Crystal record: Mg2LaZnAs3 (P63/mmc)

Mg2LaZnAs3 was derived from Mg2LaZnP3 (P63/mmc; itself a constructed crystal) by replacing P by As.

The geometry is from HSE06 (VASP, 450 eV cutoff) under symmetry constraints. Single-point runs followed with v2-sregTM (VASP). Values from r2SCAN (VASP) and the machine-learned potential PET-OMAD-S+D3(BJ) follow a separate relaxation.

Computing times, on virtual CPUs of a shared Intel Xeon server
Method | k-points | One run
HSE06 (VASP) | 4×4×1 | 5.3 min on 6 CPUs
r2SCAN (VASP) | 7×7×1 | 4.8 min on 2 CPUs
v2-sregTM (VASP) | 7×7×1 | 7.2 min on 1 CPU
HSEsol (VASP) | 4×4×1 | 3.6 min on 6 CPUs
PET-OMAD-S+D3(BJ) | n/a | under 1 s on 1 CPU
One run is the wall time to compute the 14-atom cell from scratch, at fixed geometry with those k-points, plus any analysis of its bands, orbitals and charges, which differs between methods. Semilocal runs correct the energies, forces and stresses of HSE06 (VASP) for a coarse k-mesh, and a single run's time leaves them out.

v2-sregTM is a simplified and regularised form of Tao and Mo's meta-GGA. v2-sregTM typically makes a semiconductor's gap 0.9 eV too narrow. The HSE06 k-mesh is coarse, which can put its gap about 0.05 eV off.

{"space_group": "P63/mmc (No. 194)", "abc_angstrom": [4.264, 4.264, 21.942], "angles": [90, 90, 120], "sites": [["Mg", "4f", 0.6667, 0.3333, 0.1315], ["As", "2d", 0.6667, 0.3333, 0.25], ["As", "4f", 0.3333, 0.6667, 0.0825], ["Zn", "2c", 0.3333, 0.6667, 0.25], ["La", "2a", 0, 0, 0]]}

La has 6 As at 3.06 Å; Mg has 4 As at 2.60 to 2.69 Å; Zn has 3 As at 2.46 Å.

Property | HSE06 | r2SCAN | PET-OMAD-S+D3(BJ) | v2-sregTM
Band gap (eV) | 1.05 | 0.78 | n/a | 0.61
Formation energy (eV/atom) | −0.968 | −0.982 | −0.716 | n/a
Volume per atom (Å³) | 24.67 | 24.65 | 23.38 | n/a
Bulk modulus (GPa) | n/a | n/a | 60 | n/a
Harmonic-mean electron mass (m_e) | 0.414 | 0.445 | n/a | 0.450
Harmonic-mean hole mass (m_e) | 0.23 | 0.21 | n/a | 0.20

In HSE06 the gap is indirect; the valence edge is mainly As p; the conduction edge is mainly La d. mBJ in the program VASP has no result, as it failed a test of convergence.

At 0 K, PET-OMAD-S+D3(BJ) finds a vibration that is very soft or unstable.